Relaxed structures from a DFT study of P on N's site at the extrinsic stacking fault on (0001) in GaN (P63mc)

They can include metastable forms and reference structures, such as a clean host or a free molecule. Learned potentials proposed many of the starting structures, and made any amorphous part.

A guest at one site (Ga132N131P), relaxed in r2SCAN:
264
Lattice="9.551 -5.5143 0 0 11.0286 0 0 0 28.5262" pbc="T T T"
N 7.956 -2.755 1.932
N 3.184 -0.003 1.934
N 6.371 -0.002 1.927
N 9.547 0.002 1.932
N 1.59 2.758 1.934
N 4.779 2.758 1.934
N 7.963 2.759 1.932
N 3.184 5.517 1.927
N 6.372 5.516 1.932
N 9.548 5.512 1.927
N 1.592 8.267 1.932
N 4.776 8.266 1.932
Ga 6.368 -3.677 2.577
Ga 9.544 -3.68 2.564
Ga 4.783 -0.924 2.564
Ga 7.959 -0.919 2.577
Ga 3.184 1.838 2.566
Ga 6.375 1.834 2.564
Ga 1.592 4.603 2.564
Ga 4.777 4.603 2.564
Ga 7.96 4.595 2.577
Ga 0 7.352 2.577
Ga 3.184 7.352 2.577
Ga 1.586 10.105 2.564
N 6.368 -3.676 4.527
N 9.537 -3.683 4.509
N 4.789 -0.929 4.509
N 7.959 -0.918 4.529
N 3.184 1.838 4.52
N 6.383 1.831 4.509
N 1.591 4.611 4.509
N 4.778 4.611 4.509
N 7.961 4.596 4.529
N 0.001 7.352 4.527
N 3.184 7.351 4.529
N 1.579 10.1 4.509
Ga 3.184 -0.029 5.114
Ga 1.568 2.771 5.114
Ga 4.801 2.771 5.114
Ga 7.956 -2.756 5.17
Ga 0.003 0.001 5.171
Ga 6.366 0.001 5.171
Ga 9.549 0.002 5.17
Ga 7.963 2.758 5.169
Ga 3.184 5.512 5.171
Ga 6.371 5.517 5.17
Ga 1.592 8.268 5.17
Ga 4.777 8.268 5.17
N 3.184 -0.044 7.047
N 1.554 2.78 7.047
N 4.815 2.78 7.047
N 7.954 -2.752 7.121
N 0.011 0.007 7.129
N 6.357 0.006 7.129
N 9.544 0.003 7.121
N 7.966 2.763 7.121
N 3.184 5.502 7.129
N 6.376 5.517 7.121
N 1.594 8.264 7.121
N 4.775 8.264 7.121
Ga 3.184 1.838 7.508
Ga 6.368 -3.676 7.763
Ga 1.602 -0.925 7.765
Ga 4.767 -0.925 7.765
Ga 7.952 -0.914 7.767
Ga 0 1.85 7.765
Ga 6.369 1.85 7.765
Ga 1.582 4.591 7.765
Ga 4.787 4.591 7.765
Ga 7.968 4.6 7.767
Ga 3.184 7.344 7.767
Ga 0.001 7.353 7.763
N 6.368 -3.675 9.716
N 9.477 -3.662 9.725
N 4.802 -0.99 9.725
N 7.942 -0.908 9.722
P 3.185 1.839 9.722
N 6.443 1.852 9.725
N 7.978 4.606 9.722
N 1.544 4.654 9.725
N 4.825 4.655 9.725
N 3.184 7.332 9.722
N 0.001 7.353 9.715
N 1.566 10.038 9.725
Ga 7.913 -2.736 10.371
Ga 0.017 0.01 10.362
Ga 6.352 0.01 10.362
Ga 9.51 0.031 10.371
Ga 8.007 2.779 10.371
Ga 3.184 5.496 10.362
Ga 6.41 5.545 10.371
Ga 1.587 8.221 10.371
Ga 4.782 8.221 10.371
Ga 3.184 -0.231 10.463
Ga 1.392 2.874 10.463
Ga 4.977 2.874 10.463
N 7.946 -2.745 12.33
N 0.01 0.006 12.32
N 6.359 0.006 12.32
N 9.535 0.007 12.33
N 7.973 2.769 12.33
N 3.184 5.505 12.32
N 6.385 5.521 12.33
N 1.596 8.255 12.33
N 4.773 8.255 12.33
N 3.184 -0.05 12.398
N 1.548 2.783 12.398
N 4.82 2.783 12.398
Ga 7.971 -4.584 12.97
Ga 6.353 -1.833 12.97
Ga 9.513 -1.815 13.016
Ga 1.593 0.92 12.979
Ga 4.776 0.92 12.979
Ga 7.948 0.931 12.97
Ga 3.184 3.677 12.979
Ga 6.406 3.699 13.016
Ga 1.589 6.419 12.97
Ga 4.78 6.419 12.97
Ga 3.184 9.147 13.016
Ga 0.015 9.195 12.97
N 7.965 -4.591 14.924
N 6.361 -1.835 14.924
N 1.592 0.919 14.934
N 4.776 0.919 14.934
N 7.954 0.924 14.924
N 3.184 3.677 14.934
N 1.591 6.427 14.924
N 4.777 6.427 14.924
N 0.007 9.193 14.924
N 9.536 -1.829 14.956
N 6.383 3.686 14.955
N 3.184 9.173 14.955
Ga 6.368 -3.676 15.562
Ga 1.595 -0.919 15.574
Ga 4.773 -0.919 15.574
Ga 7.945 -0.911 15.579
Ga 0.001 1.841 15.575
Ga 3.184 1.838 15.572
Ga 6.366 1.841 15.574
Ga 1.59 4.593 15.575
Ga 4.777 4.593 15.575
Ga 7.974 4.604 15.579
Ga 3.184 7.336 15.579
Ga 0 7.353 15.562
N 6.367 -3.677 17.515
N 1.592 -0.92 17.525
N 4.775 -0.92 17.524
N 7.954 -0.916 17.527
N 0 1.838 17.525
N 3.184 1.838 17.523
N 6.367 1.838 17.524
N 1.591 4.595 17.525
N 4.776 4.595 17.525
N 7.965 4.598 17.527
N 3.184 7.346 17.527
N 0 7.352 17.515
Ga 7.958 -2.757 18.162
Ga 0.003 0.001 18.168
Ga 3.184 0 18.165
Ga 6.364 0.001 18.168
Ga 9.55 0 18.162
Ga 1.592 2.757 18.165
Ga 4.775 2.757 18.165
Ga 7.961 2.757 18.162
Ga 3.184 5.51 18.168
Ga 6.369 5.515 18.162
Ga 1.592 8.269 18.162
Ga 4.776 8.269 18.162
N 7.959 -2.758 20.111
N 0.001 0 20.115
N 3.183 -0.001 20.113
N 6.366 0 20.115
N 1.592 2.756 20.113
N 4.775 2.756 20.113
N 7.959 2.756 20.111
N -0.001 5.514 20.111
N 3.183 5.512 20.115
N 6.367 5.514 20.111
N 1.591 8.27 20.111
N 4.775 8.27 20.111
Ga 6.367 -3.677 20.749
Ga 7.959 -0.92 20.749
Ga 7.959 4.595 20.749
Ga 0 7.351 20.749
Ga 3.183 7.351 20.749
Ga 4.775 -0.921 20.751
Ga 0 1.838 20.751
Ga 3.184 1.837 20.751
Ga 6.367 1.838 20.751
Ga 1.591 4.594 20.751
Ga 4.776 4.594 20.751
Ga 1.592 10.108 20.751
N 4.775 -0.92 22.699
N 7.959 -0.92 22.698
N 0 1.837 22.699
N 3.184 1.837 22.699
N 6.367 1.837 22.699
N 1.591 4.594 22.699
N 4.776 4.594 22.699
N 7.959 4.594 22.698
N 0 7.351 22.698
N 3.184 7.351 22.698
N 6.367 7.351 22.698
N 1.592 10.108 22.699
Ga 7.959 -2.758 23.336
Ga 0 -0.001 23.336
Ga 3.184 -0.001 23.337
Ga 6.367 -0.001 23.336
Ga 1.592 2.756 23.337
Ga 4.775 2.756 23.337
Ga 7.959 2.756 23.336
Ga 0 5.513 23.336
Ga 3.184 5.513 23.336
Ga 6.367 5.513 23.336
Ga 1.592 8.27 23.336
Ga 4.775 8.27 23.336
N 4.776 -2.758 25.284
N 7.959 -2.758 25.284
N 0 -0.001 25.285
N 3.184 -0.001 25.286
N 6.367 -0.001 25.285
N 1.592 2.756 25.286
N 4.775 2.756 25.286
N 7.959 2.756 25.284
N 0 5.513 25.284
N 3.184 5.513 25.285
N 6.367 5.513 25.284
N 1.592 8.27 25.284
Ga 4.775 -0.921 25.923
Ga 7.959 -0.92 25.922
Ga 0 1.837 25.923
Ga 3.184 1.837 25.925
Ga 6.368 1.837 25.923
Ga 1.591 4.594 25.923
Ga 4.776 4.594 25.923
Ga 7.959 4.594 25.922
Ga 0 7.351 25.922
Ga 3.184 7.352 25.922
Ga 6.367 7.351 25.922
Ga 1.592 10.108 25.923
N 6.368 -3.677 27.87
N 4.776 -0.921 27.872
N 7.96 -0.92 27.869
N -0.001 1.838 27.872
N 3.184 1.837 27.874
N 6.368 1.838 27.872
N 1.591 4.595 27.872
N 4.777 4.595 27.872
N 7.959 4.594 27.869
N 0 7.352 27.87
N 3.184 7.352 27.869
N 1.592 10.108 27.872
Ga 7.958 -2.757 28.51
Ga 3.184 -0.002 28.511
Ga 6.369 -0.002 28.507
Ga 9.549 0 28.51
Ga 1.591 2.757 28.511
Ga 4.777 2.757 28.511
Ga 7.961 2.758 28.51
Ga 3.184 5.515 28.507
Ga 6.37 5.514 28.51
Ga 9.55 5.513 28.507
Ga 1.592 8.269 28.51
Ga 4.775 8.269 28.51

A guest at one site (Ga132N131P), relaxed in r2SCAN:
264
Lattice="9.551 -5.5143 0 0 11.0286 0 0 0 28.5262" pbc="T T T"
N 4.792 -2.766 1.949
N 7.931 -2.686 1.947
P 0 0 1.928
N 3.26 -0.01 1.947
N 6.368 0 1.936
N 4.759 2.748 1.949
N 7.913 2.697 1.946
N 1.621 2.828 1.947
N 0 5.534 1.949
N 3.184 5.515 1.936
N 6.292 5.504 1.947
N 1.639 8.212 1.947
Ga 6.383 -3.685 2.593
Ga 4.823 -0.936 2.595
Ga 7.951 -0.87 2.595
Ga 3.168 1.83 2.593
Ga 6.33 1.806 2.595
Ga 1.601 4.645 2.595
Ga 4.729 4.579 2.595
Ga 3.222 7.321 2.595
Ga 0 7.371 2.593
Ga 1.791 -1.033 2.679
Ga 0 2.068 2.679
Ga 7.761 4.481 2.679
N 6.374 -3.679 4.551
N 1.633 -0.942 4.61
N 4.786 -0.923 4.551
N 7.958 -0.907 4.551
N 3.179 1.836 4.551
N 6.359 1.832 4.551
N 0.001 1.886 4.61
N 1.594 4.607 4.551
N 4.766 4.592 4.551
N 7.919 4.572 4.61
N 3.193 7.347 4.551
N 0.001 7.36 4.551
Ga 4.78 -2.759 5.194
Ga 7.944 -2.739 5.219
Ga 0.001 0.001 5.158
Ga 3.207 0.006 5.219
Ga 6.368 0.001 5.202
Ga 7.953 2.736 5.219
Ga 1.608 2.775 5.219
Ga 4.772 2.756 5.194
Ga 0.001 5.519 5.194
Ga 3.184 5.515 5.202
Ga 6.345 5.52 5.219
Ga 1.599 8.25 5.219
N 4.775 -2.756 7.146
N 0.001 0.001 7.125
N 4.777 2.758 7.146
N 0.001 5.514 7.146
N 7.952 -2.751 7.162
N 3.193 0.005 7.162
N 6.368 0.001 7.151
N 7.96 2.748 7.162
N 1.601 2.763 7.162
N 3.184 5.515 7.151
N 6.36 5.519 7.162
N 1.593 8.262 7.162
Ga 6.363 -3.673 7.798
Ga 1.591 -0.917 7.778
Ga 4.78 -0.921 7.794
Ga 7.96 -0.914 7.794
Ga 0.001 1.836 7.778
Ga 3.189 1.841 7.798
Ga 6.364 1.837 7.794
Ga 1.592 4.6 7.795
Ga 4.773 4.593 7.794
Ga 7.962 4.597 7.778
Ga 0.001 7.348 7.798
Ga 3.188 7.351 7.794
N 6.367 -3.675 9.744
N 1.592 -0.918 9.731
N 4.778 -0.92 9.742
N 7.961 -0.916 9.742
N 0.001 1.838 9.731
N 3.186 1.839 9.744
N 6.366 1.838 9.742
N 1.592 4.598 9.742
N 4.775 4.594 9.742
N 7.961 4.596 9.731
N 0.001 7.352 9.744
N 3.187 7.352 9.742
Ga 4.777 -2.757 10.381
Ga 7.962 -2.757 10.373
Ga 0.001 0.001 10.37
Ga 3.184 -0.001 10.373
Ga 6.368 0.001 10.379
Ga 1.591 2.757 10.373
Ga 4.776 2.757 10.381
Ga 7.96 2.759 10.373
Ga 0.001 5.515 10.381
Ga 3.185 5.515 10.379
Ga 6.37 5.513 10.373
Ga 1.594 8.274 10.373
N 4.777 -2.757 12.33
N 7.961 -2.757 12.325
N 0.001 0 12.322
N 3.184 -0.001 12.325
N 6.368 0 12.328
N 1.592 2.757 12.325
N 4.776 2.757 12.33
N 7.96 2.758 12.325
N 0.001 5.515 12.33
N 3.185 5.514 12.328
N 6.369 5.514 12.325
N 1.593 8.272 12.325
Ga 7.961 -4.596 12.964
Ga 3.184 -1.838 12.966
Ga 6.37 -1.839 12.966
Ga 1.592 0.919 12.964
Ga 4.776 0.918 12.966
Ga 7.96 0.92 12.966
Ga 0.001 3.676 12.966
Ga 3.184 3.676 12.966
Ga 6.369 3.676 12.966
Ga 1.593 6.435 12.966
Ga 4.778 6.433 12.966
Ga 0.001 9.191 12.964
N 7.961 -4.596 14.915
N 3.184 -1.838 14.916
N 6.369 -1.839 14.916
N 1.593 0.918 14.915
N 4.776 0.918 14.916
N 7.96 0.919 14.916
N 0.001 3.675 14.916
N 3.184 3.675 14.916
N 6.369 3.676 14.916
N 1.593 6.433 14.916
N 4.777 6.433 14.916
N 0.001 9.19 14.915
Ga 6.369 -3.677 15.555
Ga 1.593 -0.919 15.555
Ga 4.777 -0.92 15.555
Ga 7.96 -0.919 15.555
Ga 0.001 1.837 15.555
Ga 3.184 1.837 15.555
Ga 6.368 1.838 15.555
Ga 1.593 4.595 15.555
Ga 4.776 4.595 15.555
Ga 7.961 4.595 15.555
Ga 0.001 7.353 15.555
Ga 3.185 7.352 15.555
N 6.369 -3.678 17.505
N 1.592 -0.92 17.505
N 4.776 -0.92 17.504
N 7.96 -0.92 17.504
N 0.001 1.837 17.505
N 3.184 1.837 17.505
N 6.368 1.837 17.504
N 1.593 4.594 17.504
N 4.776 4.594 17.504
N 7.96 4.594 17.505
N 0.001 7.352 17.505
N 3.184 7.351 17.504
Ga 4.776 -2.758 18.144
Ga 7.96 -2.758 18.146
Ga 0.001 -0.001 18.147
Ga 3.185 -0.001 18.146
Ga 6.368 -0.001 18.145
Ga 1.592 2.756 18.146
Ga 4.776 2.756 18.144
Ga 7.96 2.756 18.146
Ga 0.001 5.513 18.144
Ga 3.184 5.513 18.145
Ga 6.368 5.513 18.146
Ga 1.593 8.27 18.146
N 4.776 -2.758 20.091
N 7.96 -2.757 20.094
N 0.001 -0.001 20.096
N 3.185 -0.002 20.094
N 6.368 -0.001 20.092
N 1.592 2.757 20.094
N 4.777 2.756 20.091
N 7.959 2.755 20.094
N 0.001 5.512 20.091
N 3.184 5.513 20.092
N 6.367 5.512 20.094
N 1.593 8.27 20.094
Ga 6.367 -3.677 20.729
Ga 1.593 -0.921 20.733
Ga 4.778 -0.922 20.732
Ga 7.96 -0.918 20.732
Ga 0.001 1.838 20.733
Ga 3.186 1.838 20.729
Ga 6.366 1.836 20.732
Ga 1.592 4.596 20.732
Ga 4.774 4.593 20.732
Ga 7.959 4.593 20.733
Ga 0.001 7.349 20.729
Ga 3.186 7.35 20.732
N 6.364 -3.676 22.675
N 1.595 -0.922 22.683
N 4.78 -0.923 22.68
N 7.96 -0.916 22.68
N 0 1.84 22.683
N 3.187 1.839 22.675
N 6.364 1.835 22.68
N 1.592 4.599 22.68
N 4.772 4.592 22.68
N 7.957 4.592 22.683
N 0 7.347 22.675
N 3.188 7.349 22.68
Ga 4.776 -2.758 23.325
Ga 7.952 -2.754 23.311
Ga 0 -0.001 23.315
Ga 3.192 0.002 23.311
Ga 6.368 -0.001 23.326
Ga 7.959 2.747 23.311
Ga 1.599 2.761 23.311
Ga 4.776 2.756 23.325
Ga 0 5.513 23.325
Ga 3.184 5.513 23.326
Ga 6.36 5.517 23.311
Ga 1.593 8.262 23.311
N 4.776 -2.758 25.277
N 7.945 -2.748 25.257
N 0 -0.001 25.268
N 3.2 0.006 25.256
N 6.368 -0.001 25.276
N 7.957 2.739 25.256
N 1.606 2.766 25.256
N 4.775 2.756 25.277
N 0 5.514 25.277
N 3.184 5.513 25.276
N 6.352 5.52 25.256
N 1.594 8.253 25.256
Ga 6.369 -3.678 25.919
Ga 1.618 -0.935 25.86
Ga 4.779 -0.921 25.919
Ga 7.959 -0.916 25.919
Ga 3.182 1.837 25.919
Ga 6.364 1.835 25.919
Ga 0 1.868 25.86
Ga 1.592 4.598 25.919
Ga 4.772 4.593 25.919
Ga 7.933 4.579 25.86
Ga 3.187 7.349 25.919
Ga 0 7.353 25.919
N 1.633 -0.943 27.793
N 0 1.885 27.793
N 7.919 4.572 27.793
N 6.377 -3.682 27.877
N 4.781 -0.925 27.87
N 7.962 -0.912 27.87
N 3.174 1.832 27.877
N 6.36 1.836 27.87
N 1.59 4.603 27.87
N 4.77 4.589 27.87
N 0 7.363 27.877
N 3.192 7.35 27.87
Ga 0 0 28.243
Ga 4.783 -2.762 28.519
Ga 7.968 -2.751 28.514
Ga 3.185 -0.01 28.513
Ga 6.368 0 28.511
Ga 1.584 2.763 28.514
Ga 4.768 2.753 28.519
Ga 7.95 2.761 28.513
Ga 0 5.523 28.519
Ga 3.184 5.514 28.511
Ga 6.366 5.504 28.513
Ga 1.601 8.275 28.513

A guest at one site (Ga132N131P), relaxed in r2SCAN:
264
Lattice="9.551 -5.5143 0 0 11.0286 0 0 0 28.5262" pbc="T T T"
Ga 7.913 -2.74 0.002
Ga 0.016 0.009 0.001
Ga 6.353 0.009 0.001
Ga 9.514 0.032 0.002
Ga 8.007 2.774 0.002
Ga 3.184 5.497 0.001
Ga 6.406 5.547 0.002
Ga 1.584 8.223 0.002
Ga 4.785 8.223 0.002
Ga 3.184 -0.229 0.086
Ga 1.394 2.872 0.086
Ga 4.975 2.872 0.086
N 7.95 -2.752 1.959
N 0.006 0.004 1.959
N 3.184 -0.047 2.018
N 6.362 0.004 1.959
N 9.543 0.007 1.959
N 1.552 2.781 2.018
N 4.817 2.781 2.018
N 7.97 2.762 1.959
N 3.184 5.508 1.959
N 6.377 5.521 1.959
N 1.591 8.261 1.959
N 4.777 8.261 1.959
Ga 6.368 -3.676 2.61
Ga 9.529 -3.68 2.626
Ga 4.792 -0.936 2.626
Ga 7.956 -0.916 2.602
Ga 3.184 1.839 2.566
Ga 6.391 1.834 2.627
Ga 1.585 4.618 2.626
Ga 4.783 4.618 2.626
Ga 7.964 4.598 2.602
Ga 3.184 7.349 2.602
Ga 0.001 7.353 2.61
Ga 1.577 10.093 2.626
N 3.184 1.839 4.533
N 6.368 -3.676 4.558
N 9.543 -3.68 4.569
N 4.784 -0.924 4.569
N 7.961 -0.919 4.554
N 6.376 1.834 4.57
N 1.592 4.605 4.569
N 4.776 4.605 4.57
N 7.959 4.595 4.554
N 0.001 7.353 4.558
N 3.184 7.354 4.554
N 1.584 10.105 4.569
Ga 7.956 -2.754 5.202
Ga 3.184 0.003 5.185
Ga 6.373 -0.002 5.206
Ga 9.548 0.002 5.202
Ga 1.594 2.757 5.185
Ga 4.774 2.757 5.185
Ga 7.963 2.76 5.202
Ga 3.184 5.52 5.206
Ga 6.372 5.517 5.202
Ga 9.547 5.512 5.206
Ga 1.593 8.268 5.202
Ga 4.776 8.268 5.202
N 7.958 -2.755 7.149
N 3.184 0.001 7.138
N 9.549 0.001 7.149
N 1.593 2.757 7.138
N 4.775 2.757 7.138
N 7.961 2.759 7.149
N 6.37 5.515 7.149
N 1.593 8.27 7.149
N 4.775 8.27 7.149
N 9.55 -5.515 7.151
N 6.369 0 7.151
N 3.184 5.516 7.151
Ga 6.367 -3.676 7.788
Ga 1.594 -0.918 7.783
Ga 4.774 -0.918 7.783
Ga 7.959 -0.919 7.79
Ga 0.001 1.84 7.783
Ga 3.184 1.838 7.78
Ga 6.366 1.84 7.783
Ga 1.591 4.594 7.783
Ga 4.776 4.594 7.783
Ga 7.96 4.596 7.79
Ga 0 7.353 7.788
Ga 3.184 7.352 7.79
N 6.367 -3.676 9.736
N 1.592 -0.919 9.732
N 4.775 -0.919 9.732
N 7.959 -0.919 9.737
N 0 1.839 9.732
N 3.183 1.838 9.73
N 6.367 1.839 9.732
N 1.591 4.595 9.732
N 4.776 4.595 9.732
N 7.959 4.596 9.737
N 0 7.353 9.736
N 3.183 7.353 9.737
Ga 4.775 -2.756 10.371
Ga 7.96 -2.757 10.371
Ga 0.001 0.001 10.369
Ga 3.183 0.001 10.369
Ga 6.366 0.001 10.369
Ga 1.592 2.757 10.369
Ga 4.775 2.757 10.369
Ga 7.958 2.757 10.371
Ga 0 5.514 10.371
Ga 3.183 5.513 10.369
Ga 6.366 5.514 10.371
Ga 1.592 8.272 10.371
N 4.775 -2.757 12.321
N 7.959 -2.757 12.321
N 0 0 12.32
N 3.183 0.001 12.32
N 6.366 0 12.32
N 1.592 2.757 12.32
N 4.774 2.757 12.32
N 7.958 2.757 12.321
N 0 5.514 12.321
N 3.183 5.514 12.32
N 6.366 5.514 12.321
N 1.591 8.272 12.321
Ga 7.959 -4.596 12.959
Ga 3.183 -1.838 12.959
Ga 6.367 -1.838 12.959
Ga 1.591 0.919 12.96
Ga 4.775 0.919 12.96
Ga 7.958 0.919 12.959
Ga 0 3.676 12.959
Ga 3.183 3.676 12.96
Ga 6.366 3.676 12.959
Ga 1.591 6.433 12.959
Ga 4.775 6.433 12.959
Ga -0.001 9.191 12.959
N 7.959 -4.596 14.909
N 3.183 -1.838 14.909
N 6.366 -1.838 14.909
N 1.591 0.919 14.911
N 4.775 0.919 14.911
N 7.958 0.919 14.909
N 0 3.676 14.909
N 3.183 3.676 14.911
N 6.366 3.676 14.909
N 1.591 6.433 14.909
N 4.775 6.433 14.909
N -0.001 9.19 14.909
Ga 6.367 -3.677 15.548
Ga 9.55 -3.676 15.549
Ga 1.591 -0.92 15.549
Ga 4.775 -0.92 15.549
Ga 7.959 -0.92 15.547
Ga 6.367 1.838 15.549
Ga 1.591 4.595 15.549
Ga 4.775 4.595 15.549
Ga 7.958 4.595 15.547
Ga -0.001 7.352 15.548
Ga 3.183 7.353 15.547
Ga 3.183 1.838 15.55
N 6.367 -3.677 17.498
N 9.549 -3.676 17.5
N 4.775 -0.921 17.5
N 7.959 -0.92 17.496
N 3.183 1.838 17.501
N 6.367 1.838 17.5
N 1.59 4.595 17.5
N 4.776 4.595 17.5
N 7.958 4.594 17.496
N -0.001 7.352 17.498
N 3.183 7.353 17.496
N 1.591 10.108 17.5
Ga 7.956 -2.756 18.14
Ga 3.183 -0.002 18.141
Ga 6.368 -0.001 18.137
Ga 9.548 0.001 18.14
Ga 1.59 2.757 18.141
Ga 4.776 2.757 18.141
Ga 7.96 2.758 18.14
Ga 3.183 5.516 18.137
Ga 6.369 5.515 18.14
Ga 9.549 5.513 18.137
Ga 1.591 8.269 18.14
Ga 4.775 8.269 18.14
N 7.955 -2.755 20.088
N 3.183 -0.004 20.091
N 6.37 -0.002 20.083
N 9.546 0.002 20.088
N 1.588 2.758 20.09
N 4.778 2.758 20.091
N 7.963 2.759 20.088
N 3.183 5.518 20.083
N 6.371 5.516 20.088
N 9.547 5.512 20.083
N 1.591 8.266 20.088
N 4.775 8.266 20.088
Ga 6.367 -3.677 20.733
Ga 9.543 -3.68 20.719
Ga 4.782 -0.924 20.719
Ga 7.959 -0.919 20.733
Ga 3.183 1.838 20.722
Ga 6.375 1.834 20.719
Ga 1.591 4.603 20.719
Ga 4.776 4.603 20.719
Ga 7.959 4.595 20.733
Ga -0.001 7.352 20.733
Ga 3.183 7.352 20.733
Ga 1.584 10.104 20.719
N 6.367 -3.676 22.683
N 9.535 -3.683 22.664
N 4.789 -0.93 22.664
N 7.958 -0.919 22.684
N 3.184 1.838 22.676
N 6.383 1.831 22.664
N 1.59 4.612 22.664
N 4.777 4.612 22.664
N 7.96 4.595 22.684
N 0 7.352 22.683
N 3.184 7.351 22.684
N 1.578 10.099 22.664
Ga 7.955 -2.756 23.326
Ga 0.001 0.001 23.326
Ga 3.184 -0.031 23.268
Ga 6.366 0.001 23.326
Ga 9.548 0.002 23.326
Ga 1.565 2.772 23.267
Ga 4.802 2.772 23.268
Ga 7.963 2.758 23.326
Ga 3.184 5.512 23.326
Ga 6.37 5.516 23.326
Ga 1.591 8.267 23.326
Ga 4.776 8.267 23.326
N 3.184 -0.047 25.2
N 1.552 2.78 25.2
N 4.816 2.78 25.2
N 7.954 -2.751 25.277
N 0.01 0.006 25.284
N 6.358 0.005 25.284
N 9.544 0.002 25.277
N 7.965 2.763 25.277
N 3.184 5.503 25.284
N 6.375 5.516 25.277
N 1.594 8.264 25.277
N 4.774 8.264 25.277
Ga 3.184 1.838 25.65
Ga 6.368 -3.676 25.918
Ga 4.768 -0.925 25.921
Ga 7.952 -0.915 25.926
Ga -0.001 1.848 25.921
Ga 6.369 1.848 25.921
Ga 1.583 4.591 25.921
Ga 4.785 4.591 25.921
Ga 7.967 4.6 25.926
Ga 3.184 7.344 25.926
Ga 0 7.352 25.918
Ga 1.6 10.103 25.921
N 6.368 -3.676 27.869
N 9.476 -3.665 27.88
N 4.805 -0.989 27.88
N 7.943 -0.909 27.882
P 3.185 1.839 27.861
N 6.443 1.849 27.88
N 7.976 4.605 27.883
N 1.546 4.656 27.88
N 4.823 4.656 27.88
N 3.184 7.333 27.883
N 0.001 7.353 27.869
N 1.564 10.039 27.88
